Relaxed surfaces of Pd5MgSi (P4/mmm)

Miller indices refer to the conventional cell with roughly a = 3.9 Å, c = 7.0 Å. A slab's termination, or an adsorbate's site, needn't be the most stable one. Unless it was free, the lattice is the bulk crystal's, which may come from another functional.

A (001) slab (4 Mg, 20 Pd and 4 Si atoms), relaxed in RPBE with the first 10 atoms held:
28
Lattice="5.6876 0 0 0 5.6876 0 0 0 26.2005" pbc="T T F"
Pd 0 0 12.074
Mg 2.844 0 12.074
Mg 0 2.844 12.074
Pd 2.844 2.844 12.074
Pd 1.422 1.422 14.127
Pd 4.266 1.422 14.127
Pd 1.422 4.266 14.127
Pd 4.266 4.266 14.127
Si 0 0 15.557
Si 2.844 2.844 15.557
Pd 1.811 1.033 7.273
Pd 4.655 1.811 7.273
Pd 1.033 3.876 7.273
Pd 3.876 4.655 7.273
Si 0 0 8.57
Si 2.844 2.844 8.57
Pd 4.146 1.302 9.998
Pd 1.302 1.542 9.998
Pd 4.385 4.146 9.998
Pd 1.542 4.385 9.998
Pd 1.422 1.422 16.993
Pd 4.266 1.422 16.993
Pd 1.422 4.266 16.993
Pd 4.266 4.266 16.993
Mg 2.844 0 18.903
Mg 0 2.844 18.903
Pd 0 0 19.045
Pd 2.844 2.844 19.045

A (001) slab with H added as an adsorbate (1 H, 4 Mg, 20 Pd and 4 Si atoms), relaxed in RPBE with the first 18 atoms held:
29
Lattice="5.6876 0 0 0 5.6876 0 0 0 26.2005" pbc="T T F"
Pd 0 0 5.906
Pd 2.844 2.844 5.906
Mg 2.844 0 6.048
Mg 0 2.844 6.048
Pd 1.422 1.422 7.957
Pd 4.266 1.422 7.957
Pd 1.422 4.266 7.957
Pd 4.266 4.266 7.957
Si 0 0 9.393
Si 2.844 2.844 9.393
Pd 1.422 1.422 10.824
Pd 4.266 1.422 10.824
Pd 1.422 4.266 10.824
Pd 4.266 4.266 10.824
Pd 0 0 12.877
Mg 2.844 0 12.877
Mg 0 2.844 12.877
Pd 2.844 2.844 12.877
Pd 4.168 1.325 14.919
Pd 1.535 4.379 14.936
Pd 1.311 1.54 14.959
Pd 4.383 4.154 14.959
Si 0.002 0 16.375
Si 2.844 2.846 16.375
Pd 1.801 1.065 17.712
Pd 4.63 1.786 17.72
Pd 1.021 3.865 17.654
Pd 3.908 4.644 17.712
H 3.439 0.596 18.457

A (001) slab with H added as an adsorbate (1 H, 4 Mg, 20 Pd and 4 Si atoms), relaxed in RPBE with the first 20 atoms held:
29
Lattice="5.6876 0 0 0 5.6876 0 0 0 26.2005" pbc="T T F"
Pd 1.811 1.033 6.023
Pd 4.655 1.811 6.023
Pd 1.033 3.876 6.023
Pd 3.876 4.655 6.023
Si 0 0 7.32
Si 2.844 2.844 7.32
Pd 4.146 1.302 8.748
Pd 1.302 1.542 8.748
Pd 4.385 4.146 8.748
Pd 1.542 4.385 8.748
Pd 0 0 10.824
Mg 2.844 0 10.824
Mg 0 2.844 10.824
Pd 2.844 2.844 10.824
Pd 1.422 1.422 12.877
Pd 4.266 1.422 12.877
Pd 1.422 4.266 12.877
Pd 4.266 4.266 12.877
Si 0 0 14.307
Si 2.844 2.844 14.307
Pd 4.271 4.261 15.682
Pd 1.418 1.426 15.805
Pd 4.261 1.417 15.751
Pd 1.427 4.27 15.751
Mg 2.752 0.092 17.676
Mg 0.091 2.753 17.675
Pd 3.038 3.038 17.865
Pd 5.493 5.493 17.865
H 4.265 4.267 18.499

A (001) slab with H added as an adsorbate (1 H, 4 Mg, 20 Pd and 4 Si atoms), relaxed in RPBE with the first 18 atoms held:
29
Lattice="5.6876 0 0 0 5.6876 0 0 0 26.2005" pbc="T T F"
Pd 0 0 5.906
Pd 2.844 2.844 5.906
Mg 2.844 0 6.048
Mg 0 2.844 6.048
Pd 1.422 1.422 7.957
Pd 4.266 1.422 7.957
Pd 1.422 4.266 7.957
Pd 4.266 4.266 7.957
Si 0 0 9.393
Si 2.844 2.844 9.393
Pd 1.422 1.422 10.824
Pd 4.266 1.422 10.824
Pd 1.422 4.266 10.824
Pd 4.266 4.266 10.824
Pd 0 0 12.877
Mg 2.844 0 12.877
Mg 0 2.844 12.877
Pd 2.844 2.844 12.877
Pd 4.17 1.326 14.925
Pd 1.518 4.361 14.925
Pd 1.315 1.529 14.954
Pd 4.373 4.158 14.954
Si 0 0 16.366
Si 2.844 2.844 16.366
Pd 1.745 1.099 17.741
Pd 4.62 1.777 17.692
Pd 1.067 3.911 17.692
Pd 3.942 4.589 17.741
H 2.844 0 18.528
